Relaxed structures: La6NO5

In La6NO5, one La atom in 18 (site 1 of 2) was replaced by Sr or Ce. All runs used one cell of 36 atoms, in which the atoms and the lattice relaxed.

La6NO5 (C2/m), relaxed in SOGGA (VASP):
{"group": "C2/m", "cell": {"a": 6.242, "b": 10.824, "c": 6.253, "beta": 109.56}, "sites": [["La", "4i", 0.2491, 0.5, 0.2528], ["La", "8j", 0.2484, 0.3346, 0.7486], ["N", "2d", 0, 0.5, 0.5], ["O", "2a", 0, 0, 0], ["O", "4g", 0, 0.3368, 0], ["O", "4h", 0, 0.1673, 0.5]]}

La6NO5 (C2/m), relaxed in r2SCAN+SOC (our DFT code):
{"group": "C2/m", "cell": {"a": 6.33, "b": 10.974, "c": 6.34, "beta": 109.56}, "sites": [["La", "4i", 0.2486, 0.5, 0.2535], ["La", "8j", 0.2478, 0.3349, 0.7479], ["N", "2d", 0, 0.5, 0.5], ["O", "2a", 0, 0, 0], ["O", "4g", 0, 0.3366, 0], ["O", "4h", 0, 0.1673, 0.5]]}

La6NO5 (C2/m), relaxed in HSE06 (our DFT code):
{"group": "C2/m", "cell": {"a": 6.303, "b": 10.929, "c": 6.319, "beta": 109.58}, "sites": [["La", "4i", 0.2485, 0.5, 0.2545], ["La", "8j", 0.2471, 0.3353, 0.7466], ["N", "2d", 0, 0.5, 0.5], ["O", "2a", 0, 0, 0], ["O", "4g", 0, 0.3367, 0], ["O", "4h", 0, 0.1672, 0.5]]}

Sr substituting for La (site 1 of 2) in La6NO5 (C2/m), 1 in 18, relaxed in r2SCAN (our DFT code):
36
Lattice="1.0476 -5.4859 5.9725 1.0476 5.4859 5.9725 -8.4539 0 5.9816" pbc="T T T"
O -1.058 -1.827 2.994
N -4.205 0 3.003
O -1.058 1.827 2.994
Sr -0.003 0 4.477
O -2.105 0 5.949
O -5.291 -1.784 5.988
O 1.041 -1.792 5.981
O -8.447 0 6.009
O -5.291 1.784 5.988
O 1.041 1.792 5.981
La -7.383 -1.813 7.479
La -1.057 -1.812 7.49
La -4.235 0 7.484
La -7.383 1.813 7.479
La -1.057 1.812 7.49
N -6.313 0 8.943
N -0.014 0 8.946
O -6.357 -3.627 8.966
O -3.188 -1.829 8.956
O -3.188 1.829 8.956
O -6.357 3.627 8.966
La -2.149 -3.662 10.441
La -5.295 -1.815 10.446
La 1.031 -1.795 10.445
La -2.103 0 10.442
La -5.295 1.815 10.446
La 1.031 1.795 10.445
La -2.149 3.662 10.441
O -4.263 0 11.933
O -1.062 -1.815 11.951
O -1.062 1.815 11.951
La -0.048 0 13.447
La -3.177 -1.803 13.451
La -6.364 0 13.479
La -3.177 1.803 13.451
La -4.237 0 16.399

Sr substituting for La (site 1 of 2) in La6NO5 (C2/m), 1 in 18, relaxed in PBEsol (our DFT code):
36
Lattice="1.0382 -5.4307 5.9098 1.0382 5.4307 5.9098 -8.3673 0 5.917" pbc="T T T"
O 0.003 0 0.018
N -4.168 0 2.966
Sr -0.003 0 4.428
O -5.236 -1.769 5.921
O 1.034 -1.776 5.922
O -2.085 0 5.891
O -5.236 1.769 5.921
O 1.034 1.776 5.922
La -7.309 -1.795 7.398
La -1.048 -1.797 7.403
La -4.191 0 7.401
La -7.309 1.795 7.398
La -1.048 1.797 7.403
N -6.243 0 8.849
O -6.289 -3.598 8.872
O -0.014 -3.613 8.868
O -3.152 -1.812 8.864
N -0.01 0 8.856
O -3.152 1.812 8.864
O -6.289 3.598 8.872
O -0.014 3.613 8.868
La -2.12 -3.626 10.336
La -5.241 -1.798 10.338
La 1.025 -1.786 10.338
La -2.086 0 10.332
La -5.241 1.798 10.338
La 1.025 1.786 10.338
La -2.12 3.626 10.336
O -1.051 -1.786 11.822
O -4.212 0 11.812
O -1.051 1.786 11.822
La -3.144 -1.793 13.307
La -6.297 0 13.328
La -0.036 0 13.307
La -3.144 1.793 13.307
La -4.19 0 16.235

Sr substituting for La (site 1 of 2) in La6NO5 (C2/m), 1 in 18, relaxed in SOGGA (VASP):
36
Lattice="1.0349 -5.4122 5.8896 1.0349 5.4122 5.8896 -8.3383 0 5.8964" pbc="T T T"
O 0.004 0 0.018
N -4.154 0 2.956
Sr -0.003 0 4.412
O -5.217 -1.761 5.901
O 1.034 -1.774 5.904
O -2.083 0 5.873
O -5.217 1.761 5.901
O 1.034 1.774 5.904
La -7.284 -1.79 7.373
La -1.045 -1.791 7.377
La -4.175 0 7.375
La -7.284 1.79 7.373
La -1.045 1.791 7.377
O -6.267 -3.585 8.842
O -0.015 -3.598 8.835
O -3.141 -1.806 8.833
N -6.218 0 8.818
N -0.011 0 8.825
O -3.141 1.806 8.833
O -6.267 3.585 8.842
O -0.015 3.598 8.835
La -2.112 -3.613 10.3
La -5.221 -1.793 10.303
La 1.022 -1.78 10.303
La -2.079 0 10.297
La -5.221 1.793 10.303
La 1.022 1.78 10.303
La -2.112 3.613 10.3
O -1.048 -1.78 11.782
O -4.196 0 11.772
O -1.048 1.78 11.782
La -3.133 -1.787 13.261
La -6.274 0 13.283
La -0.035 0 13.26
La -3.133 1.787 13.261
La -4.176 0 16.179

Sr substituting for La (site 1 of 2) in La6NO5 (C2/m), 1 in 18, relaxed in r2SCAN+SOC (our DFT code):
36
Lattice="1.0473 -5.4855 5.9714 1.0473 5.4855 5.9714 -8.4538 0 5.981" pbc="T T T"
O -1.058 -1.827 2.993
N -4.205 0 3.004
O -1.058 1.827 2.993
Sr -0.003 0 4.476
O -2.106 0 5.949
O -5.29 -1.783 5.988
O 1.04 -1.791 5.98
O -8.446 0 6.011
O -5.29 1.783 5.988
O 1.04 1.791 5.98
La -7.383 -1.812 7.478
La -1.058 -1.813 7.489
La -4.236 0 7.483
La -7.383 1.812 7.478
La -1.058 1.813 7.489
N -6.315 0 8.942
N -0.016 0 8.943
O -6.357 -3.625 8.964
O -3.188 -1.829 8.953
O -3.188 1.829 8.953
O -6.357 3.625 8.964
La -2.15 -3.661 10.439
La -5.294 -1.815 10.445
La 1.031 -1.794 10.443
La -2.104 0 10.442
La -5.294 1.815 10.445
La 1.031 1.794 10.443
La -2.15 3.661 10.439
O -1.062 -1.816 11.95
O -4.264 0 11.931
O -1.062 1.816 11.95
La -3.178 -1.802 13.448
La -0.049 0 13.444
La -3.178 1.802 13.448
La -6.363 0 13.478
La -4.238 0 16.396

Sr substituting for La (site 1 of 2) in La6NO5 (C2/m), 1 in 18, relaxed in HSE06 (our DFT code):
36
Lattice="1.0415 -5.4642 5.9519 1.0415 5.4642 5.9519 -8.4199 0 5.9638" pbc="T T T"
O -1.054 -1.817 2.98
N -4.186 0 2.996
O -1.054 1.817 2.98
Sr -0.002 0 4.464
O -2.105 0 5.927
O -2.101 -3.654 5.961
O -5.271 -1.77 5.972
O 1.037 -1.787 5.963
O -8.41 0 5.998
O -5.271 1.77 5.972
O 1.037 1.787 5.963
O -2.101 3.654 5.961
La -7.351 -1.805 7.46
La -1.053 -1.801 7.474
La -4.219 0 7.467
La -7.351 1.805 7.46
La -1.053 1.801 7.474
O -6.332 -3.608 8.938
O -3.178 -1.821 8.923
N -6.297 0 8.914
N -0.017 0 8.915
O -3.178 1.821 8.923
O -6.332 3.608 8.938
La -2.146 -3.646 10.398
La -5.272 -1.803 10.406
La 1.02 -1.78 10.402
La -2.093 0 10.402
La -5.272 1.803 10.406
La 1.02 1.78 10.402
La -2.146 3.646 10.398
O -4.25 0 11.891
La -3.166 -1.789 13.412
La -6.343 0 13.444
La -0.06 0 13.401
La -3.166 1.789 13.412
La -4.222 0 16.334
